Relaxed point defects in Mg2InN (P63/mmc)

Each is one defect in a periodic cell, named by the atoms that it adds and removes. Nearby atoms may have rearranged, and its site needn't be the most stable one. Unless it was free, the lattice is the bulk crystal's, which may come from another functional.

One In vacancy (In17Mg36N18), relaxed in r2SCAN:
71
Lattice="-9.6329 0 0 4.8164 -8.3423 0 0 0 15.2104" pbc="T T T"
N -4.816 -2.775 0.014
N -6.417 -0.003 0.014
N -3.216 -0.003 0.014
Mg -4.816 -6.488 0.985
Mg -1.606 -6.479 1.022
Mg 1.606 -6.479 1.022
Mg -6.43 -3.713 1.022
Mg -3.203 -3.713 1.022
Mg 0 -3.708 1.01
Mg -8.036 -0.932 1.022
Mg -4.816 -0.927 1.04
Mg -1.597 -0.932 1.022
In -3.217 -7.412 3.803
In 0 -7.408 3.803
In 3.217 -7.412 3.803
In -4.816 -4.641 3.803
In -1.615 -4.64 3.803
In 1.615 -4.64 3.803
In -6.429 -1.858 3.803
In -3.204 -1.858 3.803
In 0 -1.843 3.803
Mg -4.816 -6.488 6.62
Mg -1.606 -6.479 6.584
Mg 1.606 -6.479 6.584
Mg -6.43 -3.713 6.584
Mg -3.203 -3.713 6.584
Mg 0 -3.708 6.595
Mg -8.036 -0.932 6.584
Mg -4.816 -0.927 6.566
Mg -1.597 -0.932 6.584
N 0 -5.559 7.622
N -4.816 -2.775 7.591
N -1.604 -2.782 7.622
N 1.604 -2.782 7.622
N -6.417 -0.003 7.591
N -3.216 -0.003 7.591
N -4.816 -8.335 7.652
N -6.416 -5.565 7.652
N -3.217 -5.565 7.652
Mg -3.175 -7.436 8.646
Mg 0 -7.417 8.636
Mg 3.175 -7.436 8.646
Mg -4.816 -4.593 8.646
Mg -6.421 -1.853 8.636
Mg -3.212 -1.853 8.636
Mg -1.607 -4.636 8.664
Mg 1.607 -4.636 8.664
Mg 0 -1.852 8.664
In -1.64 -6.499 11.408
In 1.64 -6.499 11.408
In -6.396 -3.732 11.408
In -3.237 -3.732 11.408
In 0 -3.708 11.408
In -8.036 -0.892 11.408
In -4.816 -0.927 11.408
In -1.597 -0.892 11.408
Mg -3.175 -7.436 14.17
Mg 0 -7.417 14.179
Mg 3.175 -7.436 14.17
Mg -4.816 -4.593 14.17
Mg -1.607 -4.636 14.151
Mg 1.607 -4.636 14.151
Mg -6.421 -1.853 14.179
Mg -3.212 -1.853 14.179
Mg 0 -1.852 14.151
N -4.816 -8.335 15.163
N -6.416 -5.565 15.163
N -3.217 -5.565 15.163
N 0 -5.559 15.193
N -1.604 -2.782 15.193
N 1.604 -2.782 15.193
